Relaxed structures: amorphous SiO2/HfO2 with an oxide layer of 50% B and 50% Ba

Each slab has the added oxide between SiO2 below and HfO2 above. Learned potentials melted, quenched and relaxed it. DFT then relaxed only its middle, for up to 12 steps.

A slab (B4Ba4Hf24O106Si24), relaxed in r2SCAN:
162
Lattice="10.5 0 0 0 10.5 0 0 0 29" pbc="T T F"
O 8.34 2.939 5.075
O 9.342 5.638 5.315
O 2.795 9.296 5.505
O 0.24 7.899 5.639
O 4.373 0.968 5.663
O 0.444 3.66 5.673
Si 9.357 4.074 5.761
O 2.63 5.498 5.78
O 7.881 7.636 6.036
O 5.598 9.187 6.085
O 5.832 3.13 6.204
Si 9.432 7.019 6.182
Si 4.148 9.952 6.211
O 2.979 3.093 6.28
Si 1.805 4.212 6.405
O 5.072 6.774 6.373
Si 1.552 8.604 6.378
Si 4.413 2.364 6.512
Si 7.42 2.819 6.484
Si 6.339 7.835 6.65
Si 3.541 6.37 6.828
O 8.438 3.956 7.159
O 2.469 7.542 7.243
O 0.802 9.751 7.242
O 7.462 1.465 7.417
O 9.897 6.681 7.722
O 3.784 10.035 7.803
O 1.189 4.68 7.862
O 4.423 2.023 8.1
O 3.766 5.393 8.103
O 6.7 7.83 8.227
Si 0.62 0.262 8.481
O 9.77 1.144 8.467
O 1.883 1.278 8.482
Si 3.447 0.871 8.665
Si 0.252 5.694 8.723
Si 8.202 1.289 8.871
O 9.855 4.663 9.639
O 7.754 10.395 9.578
Si 4.297 5.485 9.655
O 5.816 6.008 9.73
Si 6.865 7.226 9.675
O 0.727 9.695 9.678
O 1 6.589 9.844
O 8.323 6.62 9.808
O 7.852 2.397 9.989
O 3.612 0.49 10.237
O 4.144 3.969 10.186
Si 8.866 5.403 10.691
O 3.645 6.437 10.832
O 6.859 8.352 10.847
Si 7.772 9.748 11.081
Si 0.51 9.561 11.245
O 7.653 4.571 11.288
Si 7.398 2.978 11.446
Si 0.735 6.622 11.458
O 9.407 9.594 11.488
Si 3.015 0.719 11.741
Si 4.35 3.37 11.677
O 5.823 2.737 11.763
O 1.438 0.243 11.906
O 9.755 6.107 11.856
O 1.008 8.161 11.891
O 3.17 2.318 12.013
O 1.704 5.626 12.275
Si 3.277 5.974 12.367
O 7.162 10.384 12.368
O 8.322 2.488 12.672
O 4.122 4.615 12.729
O 3.959 10.449 12.798
O 3.547 7.103 13.474
Ba 5.867 8.409 13.546
B 8.027 2.931 13.992
B 4.099 0.372 14.151
Ba 9.285 10.478 14.228
O 7.467 4.121 14.304
O 3.069 1.031 14.746
B 2.692 7.407 14.69
O 5.231 0.048 14.784
O 8.287 2.085 15.016
O 8.087 7.995 14.972
O 2.76 8.716 15.052
O 2.04 6.365 15.193
Ba 3.213 3.709 15.611
O 0.674 1.365 15.67
O 5.484 2.533 15.952
Hf 2.084 10.35 16.145
Ba 10.142 6.406 16.248
O 7.575 10.258 16.175
Hf 7.267 3.562 16.325
Si 7.475 8.639 16.306
O 5.864 8.426 16.538
O 0.443 9.156 16.477
Hf 5.838 0.722 16.692
O 9.266 3.838 16.837
O 6.458 5.266 16.924
Hf 10.431 2.28 17.24
O 3.865 10.458 17.485
O 8.371 8.15 17.58
O 7.12 1.991 17.773
O 1.468 3.275 17.894
O 3.947 4.308 17.933
O 1.409 0.567 18.016
O 3.26 7.577 18.124
O 9.408 0.771 18.242
Hf 4.931 8.636 18.348
Hf 10.413 9.478 18.381
Hf 5.485 5.337 18.64
O 6.236 10.28 18.666
O 10.4 7.468 18.835
O 6.265 7.24 19.104
Hf 7.771 0.901 19.34
Hf 2.605 4.061 19.393
Hf 2.798 0.36 19.471
O 6.674 4.116 19.52
Hf 8.305 7.4 19.478
O 1.263 5.479 19.583
Hf 1.974 7.274 19.621
O 1.381 9.317 19.77
O 3.441 2.201 19.973
O 8.617 2.741 20.007
O 8.646 5.436 20.009
O 3.847 5.755 20.05
O 4.003 9.362 20.045
O 8.829 9.364 19.954
B 7.913 4.067 20.166
O 7.767 0.544 21.647
O 7.768 4.043 21.646
O 7.769 7.543 21.646
O 2.516 0.545 21.657
O 2.516 4.044 21.656
O 2.517 7.543 21.657
O 10.294 0.539 21.848
O 10.295 4.04 21.847
O 5.042 7.538 21.85
O 10.296 7.541 21.845
O 5.042 0.539 21.852
O 5.042 4.039 21.852
Hf 3.929 2.29 22.144
Hf 9.181 2.289 22.132
Hf 3.929 5.789 22.143
Hf 9.181 5.79 22.131
Hf 3.93 9.289 22.142
Hf 9.182 9.289 22.131
Hf 1.264 0.538 23.239
Hf 6.518 0.538 23.234
Hf 1.264 4.039 23.239
Hf 6.518 4.038 23.233
Hf 1.264 7.539 23.239
Hf 6.518 7.538 23.233
O 2.558 2.292 23.616
O 7.811 2.292 23.604
O 2.558 5.789 23.615
O 7.811 5.791 23.602
O 2.559 9.291 23.613
O 7.81 9.29 23.601
O 0.117 2.289 23.659
O 5.371 2.288 23.665
O 0.117 5.79 23.661
O 5.371 5.789 23.664
O 0.117 9.288 23.661
O 5.371 9.288 23.664

A slab (B4Ba4Hf24O106Si24), relaxed in r2SCAN:
162
Lattice="10.5 0 0 0 10.5 0 0 0 29" pbc="T T F"
O 6.88 1.986 5.246
O 9.453 3.037 5.236
O 0.9 5.006 5.34
O 8.8 5.603 5.461
O 7.811 8.13 5.481
O 8.746 0.333 5.619
O 3.539 5.602 5.638
O 6.226 5.941 5.74
Si 8.409 1.913 5.822
O 4.389 0.881 5.899
O 4.967 3.49 5.945
Si 9.922 4.499 5.856
O 1.839 7.519 5.85
Si 2.026 5.938 6.103
Si 7.684 6.596 6.083
Si 5.539 1.998 6.169
O 10.185 8.838 6.169
Si 8.664 9.329 6.23
O 2.057 10.131 6.151
Si 4.941 5.082 6.256
Si 1.22 8.806 6.593
Si 3.386 0.126 6.94
O 8.416 2.32 7.393
O 10.035 4.465 7.485
O 3.985 9.291 7.626
O 5.978 1.661 7.715
O 1.813 5.718 7.704
O 7.998 6.759 7.697
O 8.048 9.364 7.75
O 4.933 5.23 7.859
O 3.024 1.074 8.184
O 1.264 8.725 8.214
O 1.68 3.224 8.282
Si 0.859 4.606 8.399
O 5.887 7.891 8.408
Si 7.259 2.281 8.509
Si 7.469 8.053 8.549
O 0.605 0.809 8.783
Si 4.512 8.521 8.927
Si 1.877 1.788 8.966
O 6.716 3.708 9.109
Si 5.241 4.42 9.231
Si 0.566 9.761 9.282
O 3.594 7.285 9.429
O 9.47 9.734 9.633
O 4.139 3.316 9.699
O 7.805 1.465 9.791
O 0.684 4.965 9.957
O 7.972 7.736 10.083
O 4.669 9.536 10.134
Si 8.584 0.287 10.523
O 2.309 1.742 10.526
O 5.115 5.457 10.472
Si 4.005 6.603 10.824
O 1.19 9.56 10.786
Si 3.444 2.784 11.092
Si 1.438 5.108 11.388
O 7.516 9.886 11.379
O 2.533 6.3 11.461
O 9.701 0.779 11.607
Si 8.123 8.362 11.577
O 2.419 3.87 11.796
O 4.782 7.424 11.99
Si 0.163 10 12.005
O 4.429 2.21 12.185
O 9.638 8.698 12.247
Ba 3.943 10.08 12.375
O 0.271 5.292 12.454
O 7.377 7.408 12.64
O 1.158 0.038 13.148
Si 5.86 6.877 13.136
Ba 6.841 3.027 13.443
O 5.695 5.339 13.444
B 10.29 4.722 13.636
O 9.149 4.019 13.719
O 5.495 7.84 14.361
Ba 3.296 4.239 14.521
Si 1.128 0.735 14.68
O 0.452 4.949 14.808
O 0.283 2.048 14.919
O 2.671 1.087 15.015
O 4.851 9.881 15.222
Ba 9.356 7.353 15.343
B 5.776 8.863 15.25
O 0.517 9.9 15.41
O 8.107 2.177 15.594
O 5.349 2.282 15.62
Hf 9.678 3.546 15.87
O 6.908 8.837 15.983
O 8.321 5.098 16.186
O 2.916 5.81 16.206
Hf 4.219 0.959 16.293
B 10.441 10.075 16.659
O 9.278 9.441 16.902
Hf 7.163 2.019 17.257
O 0.651 4.072 17.44
O 5.845 0.247 17.559
O 0.568 0.343 17.573
O 5.717 6.736 17.614
O 0.351 7.046 17.562
O 6.119 3.723 17.747
Hf 1.879 5.75 17.755
O 8.779 3.106 17.893
Hf 7.314 5.456 17.862
O 8.195 7.293 17.886
Hf 7.451 9.195 17.949
O 3.925 1.92 18.226
O 8.168 0.632 18.466
O 2.782 7.581 18.732
O 3.057 9.895 18.904
O 3.532 5.122 18.956
B 2.259 8.808 19.059
Hf 9.979 0.155 19.246
Hf 4.788 3.578 19.223
Hf 10.159 3.772 19.21
Hf 4.704 6.893 19.209
Hf 9.776 7.129 19.227
Hf 4.789 0.27 19.32
O 8.752 5.324 19.328
O 5.835 8.914 19.55
O 8.867 8.949 19.577
O 0.988 8.911 19.652
O 0.389 1.933 19.786
O 5.931 1.914 19.834
O 5.984 5.347 19.791
O 0.773 5.461 19.76
O 4.796 0.16 21.411
O 10.045 0.158 21.407
O 4.795 3.658 21.411
O 10.044 3.653 21.403
O 4.795 7.158 21.41
O 10.043 7.156 21.403
O 2.075 0.156 21.602
O 7.325 0.162 21.605
O 2.075 3.659 21.598
O 7.324 3.66 21.605
O 2.074 7.157 21.603
O 7.324 7.161 21.61
Hf 0.96 1.907 21.884
Hf 6.209 1.91 21.894
Hf 0.962 5.406 21.885
Hf 6.212 5.41 21.895
Hf 0.962 8.907 21.887
Hf 6.213 8.911 21.893
Hf 3.547 0.157 22.994
Hf 8.799 0.16 22.994
Hf 3.546 3.657 22.994
Hf 8.8 3.657 22.992
Hf 3.548 7.156 22.995
Hf 8.802 7.158 22.994
O 2.403 1.91 23.41
O 4.845 1.907 23.371
O 7.654 1.911 23.419
O 10.097 1.908 23.363
O 2.403 5.407 23.415
O 4.846 5.409 23.369
O 7.656 5.408 23.421
O 10.098 5.405 23.36
O 2.403 8.908 23.416
O 4.846 8.907 23.366
O 7.656 8.914 23.42
O 10.098 8.903 23.363

A slab (B4Ba4Hf24O106Si24), relaxed in r2SCAN:
162
Lattice="10.5 0 0 0 10.5 0 0 0 30" pbc="T T F"
O 8.882 0.385 5.441
O 0.942 1.291 5.535
O 3.593 0.827 5.668
O 0.524 9.231 5.664
O 6.196 0.616 5.754
O 0.556 6.672 5.896
Si 10.387 0.167 6.021
O 7.774 2.646 6.234
O 2.601 3.229 6.177
Si 7.65 1.052 6.287
Si 2.325 1.642 6.278
O 9.667 4.363 6.393
O 2.803 8.039 6.4
Si 1.197 8.036 6.517
O 5.389 7.23 6.583
Si 4.857 0.524 6.652
O 7.023 5.058 6.657
Si 8.195 3.984 7.013
O 4.294 5.002 6.988
Si 0.125 5.529 6.962
Si 5.708 5.776 7.245
Si 4.173 8.086 7.261
Si 2.924 4.26 7.392
O 4.696 9.592 7.353
O 10.269 0.291 7.632
O 1.544 5.079 7.622
O 7.701 0.554 7.839
O 2.305 1.253 7.881
O 4.858 1.587 7.91
O 9.619 6.216 8.056
O 0.794 8.129 8.114
O 8.791 8.791 8.536
Si 8.999 10.402 8.542
O 8.339 3.732 8.61
Si 3.509 1.893 8.787
O 3.242 3.494 8.797
O 5.988 5.991 8.833
O 3.883 7.493 8.755
Si 9.894 7.629 8.792
Si 5.022 6.907 9.786
O 9.43 0.329 10.019
Si 7.968 3.676 10.174
O 5.943 8.156 10.291
O 3.494 1.454 10.363
O 10.171 7.549 10.4
O 7.542 2.067 10.494
O 9.466 3.848 10.826
O 6.867 4.497 10.91
O 1.172 2.451 11.041
O 4.209 6.152 10.998
Si 8.43 0.871 11.136
O 7.372 10.212 11.533
Si 2.687 2.251 11.552
Si 6.809 8.662 11.558
Si 10.315 2.911 11.791
O 3.526 3.648 11.753
O 8.024 7.638 11.834
Si 9.646 7.68 11.935
Si 3.647 5.221 12.197
O 9.356 1.642 12.254
Ba 6.183 2.85 12.667
O 9.988 9.079 12.721
O 2.198 5.629 12.824
O 10.148 6.377 12.774
O 5.763 8.596 12.77
O 2.573 1.537 12.998
O 0.248 3.768 13.094
O 4.708 5.171 13.439
Si 0.692 5.328 13.448
B 5.933 5.533 14.096
B 10.091 9.351 14.109
O 4.533 1.369 14.224
B 3.152 1.497 14.267
O 6.913 4.68 14.274
Si 6.108 8.372 14.326
O 9.704 0.044 14.713
O 5.934 6.788 14.675
O 7.577 8.803 14.769
O 0.102 8.357 14.887
O 0.632 5.286 15.039
O 6.689 1.224 15.127
O 5.014 9.213 15.11
B 5.421 1.649 15.272
O 2.475 1.605 15.423
O 2.595 8.569 15.716
Ba 8.649 6.491 15.774
Ba 10.441 2.698 15.966
Hf 8.069 10.424 16.058
O 4.971 2.516 16.238
Ba 3.008 5.512 16.202
Si 4.038 8.818 16.317
Hf 0.852 8.838 16.722
O 4.593 7.538 17.141
O 9.344 9.098 17.108
O 4.076 10.167 17.241
O 8.357 1.508 17.339
O 7.861 4.529 17.375
Hf 3.237 1.586 17.506
O 6.9 9.577 17.474
O 1.292 7.11 17.557
O 1.484 0.095 17.705
O 2.03 3.254 17.665
Hf 6.286 3.353 17.777
O 5.113 4.873 17.793
O 5.115 1.63 18.515
O 8.863 6.938 18.575
O 9.851 3.39 18.665
Hf 5.444 10.081 18.802
Hf 5.012 6.63 18.955
Hf 8.312 8.813 18.99
Hf 8.641 5.09 19.237
O 9.607 10.351 19.34
Hf 8.826 1.694 19.382
O 2.757 1.518 19.546
Hf 1.234 3.447 19.541
O 3.239 5.491 19.512
Hf 1.618 6.914 19.549
O 3.491 8.309 19.491
O 6.248 8.297 19.508
O 7.266 3.207 19.623
Hf 1.119 0 19.753
O 7.169 0.196 19.773
O 0.414 5.307 19.817
O 6.719 5.87 19.791
O 0.7 8.569 19.937
O 0.284 1.793 20.234
O 4.811 10.375 20.834
O 4.808 3.345 20.937
O 4.802 6.817 21.097
O 8.387 5.004 21.341
O 8.267 8.557 21.275
Hf 3.826 1.645 21.421
O 8.281 1.673 21.419
O 2.335 3.417 21.413
Hf 3.869 5.055 21.53
O 2.389 6.885 21.533
Hf 3.875 8.593 21.513
O 2.375 10.321 21.474
Hf 6.77 3.354 21.751
Hf 6.77 6.857 21.75
Hf 6.77 10.355 21.754
O 5.88 1.605 22.376
O 10.355 3.345 22.407
O 5.882 5.105 22.369
O 10.355 6.85 22.41
O 5.88 8.605 22.378
O 10.354 10.349 22.419
Hf 9.292 1.603 23.123
Hf 9.294 5.103 23.111
Hf 9.292 8.603 23.119
O 2.933 1.601 23.297
Hf 1.606 3.35 23.344
O 2.934 5.105 23.295
Hf 1.607 6.851 23.346
O 2.937 8.603 23.307
Hf 1.607 10.349 23.349
O 8.078 3.353 23.47
O 8.076 6.847 23.466
O 8.075 10.349 23.476
O 0.567 1.603 24.192
O 0.567 5.098 24.183
O 0.566 8.597 24.191

A slab (B4Ba4Hf24O106Si24), relaxed in r2SCAN:
162
Lattice="10.5 0 0 0 10.5 0 0 0 29" pbc="T T F"
O 8.595 2.858 5.095
O 0.786 3.398 5.271
O 10.207 0.818 5.359
O 5.875 2.416 5.416
O 2.65 5.409 5.434
O 3.262 2.797 5.57
O 3.583 8.041 5.643
O 1.741 9.798 5.635
Si 10.053 2.413 5.697
O 4.184 0.282 5.855
Si 7.246 3.088 5.996
Si 2.167 3.931 5.975
Si 4.482 1.883 6.1
O 9.866 8.601 6.053
O 5.073 6.066 6.207
Si 3.532 6.531 6.247
O 7.477 7.368 6.245
Si 3.209 9.513 6.231
Si 0.245 10.005 6.169
O 7.181 4.684 6.279
Si 6.567 6.095 6.782
Si 8.673 8.107 7.077
O 10.048 2.59 7.307
O 7.49 2.323 7.405
O 2.063 4.099 7.609
O 4.572 2.184 7.69
O 2.935 6.519 7.768
O 3.147 9.309 7.833
O 0.291 10.341 7.76
O 8.343 9.506 7.872
Si 8.811 2.454 8.327
O 8.938 7.068 8.347
O 6.499 6.269 8.403
Si 2.335 5.307 8.68
Si 9.527 10.202 8.769
O 8.974 1.142 9.238
O 8.999 3.783 9.215
Si 4.608 1.792 9.252
O 0.756 5.458 9.252
Si 7.746 6.677 9.391
Si 3.297 9.648 9.385
O 3.395 0.762 9.581
O 5.964 1.02 9.743
O 4.668 8.941 9.903
Si 9.94 4.859 9.998
O 3.249 5.22 9.985
O 9.927 9.35 10.072
O 4.573 3.094 10.169
O 2.07 9.053 10.178
O 8.715 5.889 10.431
O 7 7.689 10.402
Si 5.697 8.453 11.017
Si 3.962 4.255 11.125
Si 0.747 9.195 11.12
Si 6.269 0.807 11.314
O 10.423 4.261 11.426
O 6.535 9.738 11.63
O 7.493 1.751 11.792
O 5.202 5.086 11.793
O 0.535 7.778 11.841
O 0.774 10.422 12.113
O 2.915 3.8 12.221
O 4.972 7.609 12.177
O 5.002 1.175 12.294
B 7.27 2.812 12.649
O 8.011 3.928 12.578
Ba 8.691 8.032 12.642
Si 9.563 4.283 12.821
Si 5.46 6.201 12.996
Ba 1.901 6.143 13.117
Ba 2.048 1.579 13.387
B 5.304 1.748 13.525
O 6.942 6.435 13.479
O 6.275 2.718 13.589
O 9.837 5.648 13.595
O 10.173 3.025 13.672
O 4.374 5.902 14.183
O 4.608 1.348 14.597
B 10.136 2.953 15.067
O 0.786 2.586 15.621
O 8.973 3.312 15.73
Ba 8.394 5.955 15.832
O 3.511 3.581 16.241
Hf 4.199 5.543 16.231
O 1.437 8.831 16.157
O 8.757 0.884 16.344
O 2.379 6.379 16.446
Hf 4.661 1.93 16.516
O 5.998 6.366 16.5
O 6.589 2.558 16.551
O 2.776 1.001 16.811
Si 8.166 2.328 16.84
O 7.482 9.473 16.834
Si 1.3 7.464 17.044
B 8.662 10.136 16.96
O 10.258 7.044 17.348
Hf 1.656 2.862 17.475
O 9.733 9.688 17.721
Hf 1.534 10.167 17.743
O 5.179 0.709 18.053
O 0.515 4.308 18.073
O 4.786 4.906 18.076
O 0.602 1.355 18.265
O 8.662 2.592 18.356
O 4.933 8 18.427
O 8.002 5.223 18.47
Hf 6.339 6.302 18.545
O 1.677 8.123 18.528
Hf 6.431 9.577 18.603
O 3.001 2.794 19.023
O 7.681 7.891 19.043
Hf 9.687 8.006 19.286
O 7.735 0.226 19.442
Hf 9.601 4.467 19.444
O 2.759 10.14 19.373
Hf 9.511 1.029 19.668
Hf 4.154 1.134 19.792
Hf 3.9 4.558 19.83
O 2.847 6.228 19.842
Hf 3.483 8.111 19.787
O 10.257 6.279 20.127
O 10.432 9.723 20.163
O 5.171 2.814 20.285
O 10.322 2.781 20.32
O 5.426 6.035 20.283
O 5.16 9.808 20.272
O 4.016 1.019 21.877
O 9.266 1.025 21.871
O 4.012 4.522 21.874
O 9.261 4.524 21.872
O 4.014 8.023 21.877
O 9.264 8.016 21.874
O 1.291 1.018 22.073
O 6.543 1.019 22.063
O 1.289 4.519 22.077
O 6.539 4.519 22.065
O 1.291 8.013 22.075
O 6.541 8.02 22.065
Hf 0.177 2.768 22.358
Hf 5.425 2.768 22.355
Hf 0.175 6.266 22.364
Hf 5.425 6.269 22.354
Hf 0.178 9.766 22.358
Hf 5.425 9.769 22.359
Hf 2.762 1.016 23.462
Hf 8.012 1.019 23.454
Hf 2.763 4.516 23.463
Hf 8.009 4.518 23.456
Hf 2.763 8.015 23.464
Hf 8.01 8.018 23.456
O 4.056 2.768 23.828
O 9.304 2.771 23.827
O 4.059 6.269 23.831
O 9.304 6.268 23.836
O 4.056 9.771 23.834
O 9.304 9.771 23.825
O 1.614 2.767 23.889
O 6.862 2.769 23.881
O 1.616 6.266 23.895
O 6.863 6.269 23.88
O 1.614 9.765 23.887
O 6.864 9.769 23.882

A slab (B4Ba4Hf24O106Si24), relaxed in r2SCAN:
162
Lattice="10.5 0 0 0 10.5 0 0 0 29" pbc="T T F"
O 2.804 2.815 5.215
O 8.186 3.61 5.196
O 4.209 0.537 5.426
O 5.684 2.677 5.363
O 0.268 4.088 5.536
O 9.304 6.249 5.453
O 7.726 0.898 5.58
O 0.856 7.983 5.638
Si 4.201 2.12 5.788
Si 7.235 2.443 5.871
Si 9.264 4.665 5.87
O 3.549 8.567 5.946
O 8.827 8.846 5.879
O 6.186 9.282 5.859
Si 1.425 3.113 6.107
Si 9.853 7.605 6.189
Si 4.667 9.713 6.247
Si 7.643 9.903 6.272
O 0.707 1.694 6.501
Si 2.077 8.446 6.621
O 1.689 9.894 7.226
O 4.124 2.274 7.394
O 8.797 4.752 7.424
O 7.365 2.613 7.493
O 1.978 3.761 7.492
Si 0.971 0.713 7.783
O 10.065 7.369 7.815
O 4.688 10.034 7.835
O 2.145 7.383 7.854
O 7.71 10.076 7.883
Si 2.926 2.761 8.361
Si 7.881 3.848 8.411
O 10.11 0.345 8.546
O 1.993 1.491 8.791
Si 0.854 7.152 8.819
O 6.612 4.686 9.029
Si 8.673 10.397 9.119
Si 4.652 10.187 9.444
O 3.589 3.439 9.632
O 8.882 3.566 9.631
O 0.998 5.783 9.761
O 8.077 1.115 9.942
O 0.809 8.278 9.978
O 3.763 8.871 10.01
O 4.338 1.122 10.052
O 8.926 9.201 10.174
O 6.016 9.508 10.162
O 5.731 6.828 10.409
Si 6.159 5.262 10.502
Si 4.593 2.757 10.772
Si 5.11 8.273 10.752
O 6.168 2.394 10.986
Si 10.257 8.899 11.024
Si 8.712 3.995 11.166
O 4.992 4.459 11.241
Si 7.462 1.54 11.348
Si 0.974 5.282 11.317
O 7.537 5.101 11.418
O 10.05 4.657 11.691
O 0.46 10.21 11.681
O 2.069 4.169 11.773
O 8.473 2.657 12.037
B 2.367 2.867 12.11
O 3.68 2.499 12.162
O 9.804 7.936 12.24
O 7.311 0.257 12.298
O 4.773 8.27 12.361
O 1.114 6.43 12.482
O 1.431 1.976 12.555
Si 1.403 0.349 12.8
O 2.898 10.207 12.864
B 10.326 6.897 12.989
Si 4.134 9.312 13.461
Si 6.789 0.518 13.814
O 6.547 2.089 13.994
O 5.287 10.321 13.988
Ba 3.47 5.893 14.088
O 9.727 6.44 14.068
O 0.719 0.161 14.278
Ba 7.785 4.271 14.584
O 3.645 8.348 14.643
O 7.865 10.327 14.818
Ba 4.28 2.224 15.175
O 9.367 2.259 15.151
B 1.354 0.526 15.46
B 0.044 2.748 15.566
O 0.424 4.05 15.716
O 5.208 4.725 15.784
Ba 9.639 8.233 15.911
O 1.038 1.789 16.035
O 2.294 10.297 16.021
O 1.639 6.922 16.117
Hf 8.21 0.937 16.469
O 6.385 1.571 16.544
Hf 2.903 8.348 16.662
O 4.512 7.282 17.219
Hf 0.952 5.267 17.27
O 9.783 0.042 17.542
O 7.455 9.605 17.556
O 9.027 2.609 17.654
O 4.091 2.878 17.708
O 9.806 6.362 17.738
O 2.877 5.115 17.764
Hf 5.013 5.122 17.774
O 4.652 10.191 17.898
Hf 0.334 1.662 18.292
O 6.726 6.424 18.253
O 2.091 8.906 18.344
Hf 5.571 1.621 18.364
Hf 5.844 8.415 18.367
O 6.48 3.597 18.537
O 1.003 3.611 18.579
O 2.033 1.26 19.13
Hf 2.97 3.311 19.329
O 7.233 1.163 19.386
Hf 8.16 3.079 19.419
Hf 8.502 6.691 19.359
Hf 8.52 9.952 19.379
Hf 3.231 10.073 19.432
O 4.364 4.668 19.8
O 9.707 8.343 19.797
O 7.234 8.408 19.788
O 9.71 1.346 19.894
O 4.336 1.429 19.937
O 9.111 4.82 19.852
O 4.518 8.523 19.868
O 3.146 3.086 21.523
O 8.397 3.094 21.526
O 3.151 6.592 21.522
O 8.399 6.59 21.527
O 3.149 10.097 21.526
O 8.4 10.09 21.527
O 0.424 3.091 21.722
O 5.675 3.089 21.72
O 0.427 6.59 21.716
O 5.677 6.592 21.723
O 0.426 10.09 21.724
O 5.679 10.091 21.717
Hf 4.56 1.339 22.01
Hf 9.812 1.34 22.01
Hf 4.564 4.84 22.006
Hf 9.811 4.84 22.011
Hf 4.565 8.342 22.008
Hf 9.813 8.339 22.011
Hf 1.898 3.089 23.109
Hf 7.146 3.089 23.11
Hf 1.899 6.589 23.105
Hf 7.149 6.59 23.113
Hf 1.899 10.09 23.112
Hf 7.148 10.09 23.11
O 0.75 1.341 23.538
O 3.191 1.342 23.486
O 5.999 1.339 23.536
O 8.44 1.343 23.481
O 0.752 4.843 23.535
O 3.193 4.839 23.476
O 6.001 4.84 23.535
O 8.442 4.842 23.485
O 0.752 8.337 23.536
O 3.193 8.342 23.478
O 6.002 8.344 23.538
O 8.443 8.34 23.483

A slab (B4Ba4Hf24O106Si24), relaxed in r2SCAN:
162
Lattice="10.5 0 0 0 10.5 0 0 0 29" pbc="T T F"
O 7.322 1.73 5.241
O 6.641 9.567 5.321
O 9.236 10.458 5.35
O 7.495 7.1 5.507
O 0.609 8.67 5.466
O 7.77 4.581 5.559
O 1.306 0.767 5.71
Si 7.697 0.242 5.793
O 10.034 6.24 5.772
O 4.83 7.526 5.909
O 2.22 6.694 5.966
Si 0.179 10.134 6.004
Si 7.357 3.101 6.147
Si 8.454 5.959 6.149
Si 6.352 8.117 6.053
O 3.028 2.708 6.18
O 4.219 4.967 6.269
Si 0.727 7.261 6.267
Si 3.73 6.478 6.533
O 5.844 3.1 6.765
Si 1.938 1.7 6.882
Si 4.263 3.494 6.936
O 8.655 2.882 7.076
O 7.672 0.173 7.427
O 6.643 8.289 7.636
O 0.143 10.117 7.635
O 0.671 2.4 7.682
O 8.443 6.073 7.782
O 0.541 7.594 7.867
O 2.887 0.908 7.968
O 3.634 6.554 8.131
Si 9.725 2.888 8.264
Si 7.491 9.409 8.436
O 3.903 3.24 8.528
Si 0.024 8.908 8.715
O 10.012 4.357 8.898
O 8.926 8.845 8.975
Si 3.661 1.742 9.135
Si 9.154 5.705 9.222
O 5.062 1.025 9.466
O 8.932 2.136 9.534
Si 3.976 6.395 9.668
O 5.43 5.728 9.827
O 6.672 9.539 9.786
O 0.993 9.38 9.905
O 10.162 6.687 10.101
O 3.961 7.917 10.243
O 7.951 5.601 10.287
O 2.925 5.407 10.413
Si 5.913 0.194 10.547
O 2.838 1.774 10.502
O 6.658 3.44 10.508
Si 6.533 5.035 10.768
Si 7.955 2.432 10.852
O 7.024 1.105 11.267
Si 1.128 9.624 11.494
Si 10.343 6.878 11.726
Si 4.042 8.65 11.677
O 4.988 9.986 11.678
O 0.949 0.704 11.937
Si 2.121 1.935 11.944
O 1.639 3.53 11.938
Si 2.334 5.013 11.871
O 0.07 8.525 12.087
O 2.575 9.186 12.065
O 8.653 2.893 12.173
O 1.251 6.162 12.209
O 6.095 5.334 12.335
O 9.23 6.386 12.704
O 4.606 7.566 12.71
O 3.567 5.106 12.956
O 3.017 1.708 13.231
Si 4.891 6.054 13.233
Ba 5.565 2.145 13.592
Ba 8.963 4.255 14.225
O 7.268 8.789 14.563
Ba 9.848 7.899 14.694
O 5.24 6.207 14.784
O 7.331 0.606 15.198
B 6.699 9.853 15.212
Ba 1.524 0.852 15.264
O 6.697 3.708 15.289
O 8.125 6.261 15.543
B 8.685 0.754 15.616
O 1.948 8.864 15.557
O 9.283 1.993 15.754
Hf 6.632 7.334 15.81
O 9.462 10.133 15.791
O 5.511 9.587 15.859
O 4.617 2.847 16.026
B 5.717 3.671 16.161
B 1.739 8.142 16.634
O 2.666 7.312 17.28
O 5.7 4.41 17.447
O 0.506 8.136 17.353
O 7.901 8.251 17.363
O 3.101 0.74 17.462
O 0.29 3.937 17.495
O 5.389 7.567 17.609
O 0.389 0.721 17.742
Hf 4.47 9.655 17.731
O 8.32 0.705 17.804
O 5.563 0.852 17.809
O 3.056 4.242 17.762
Hf 9.642 2.384 17.866
Hf 9.396 9.527 17.944
Hf 4.154 2.457 18.012
Hf 4.056 5.948 18.061
O 7.971 2.804 18.982
O 2.805 9.304 19.045
Hf 1.433 4.228 19.13
O 7.901 6.036 19.138
Hf 6.926 7.776 19.148
Hf 1.727 0.572 19.198
Hf 6.93 0.812 19.229
Hf 6.845 4.426 19.245
Hf 1.448 7.599 19.223
O 2.646 2.389 19.385
O 2.758 6.045 19.524
O 5.492 9.492 19.508
O 5.456 2.596 19.636
O 5.366 5.941 19.639
O 0.267 5.988 19.627
O 0.237 9.411 19.634
O 8.046 9.472 19.562
O 0.139 2.503 19.674
O 1.34 0.741 21.305
O 6.589 0.741 21.295
O 1.339 4.239 21.302
O 6.587 4.244 21.295
O 1.34 7.745 21.301
O 6.588 7.741 21.293
O 4.061 0.745 21.488
O 9.314 0.742 21.495
O 4.058 4.242 21.487
O 9.313 4.243 21.495
O 4.062 7.743 21.495
O 9.311 7.745 21.489
Hf 5.178 2.494 21.774
Hf 10.43 2.493 21.787
Hf 5.175 5.992 21.776
Hf 10.425 5.995 21.78
Hf 5.178 9.494 21.774
Hf 10.43 9.492 21.785
Hf 2.596 0.742 22.886
Hf 7.842 0.741 22.881
Hf 2.591 4.241 22.884
Hf 7.839 4.242 22.881
Hf 2.591 7.742 22.885
Hf 7.839 7.742 22.88
O 6.545 2.495 23.248
O 6.546 9.493 23.249
O 1.297 2.494 23.262
O 3.741 2.492 23.304
O 8.986 2.492 23.308
O 1.294 5.996 23.253
O 3.736 5.988 23.305
O 6.541 5.993 23.252
O 8.984 5.995 23.304
O 1.3 9.491 23.26
O 3.742 9.495 23.304
O 8.988 9.49 23.308
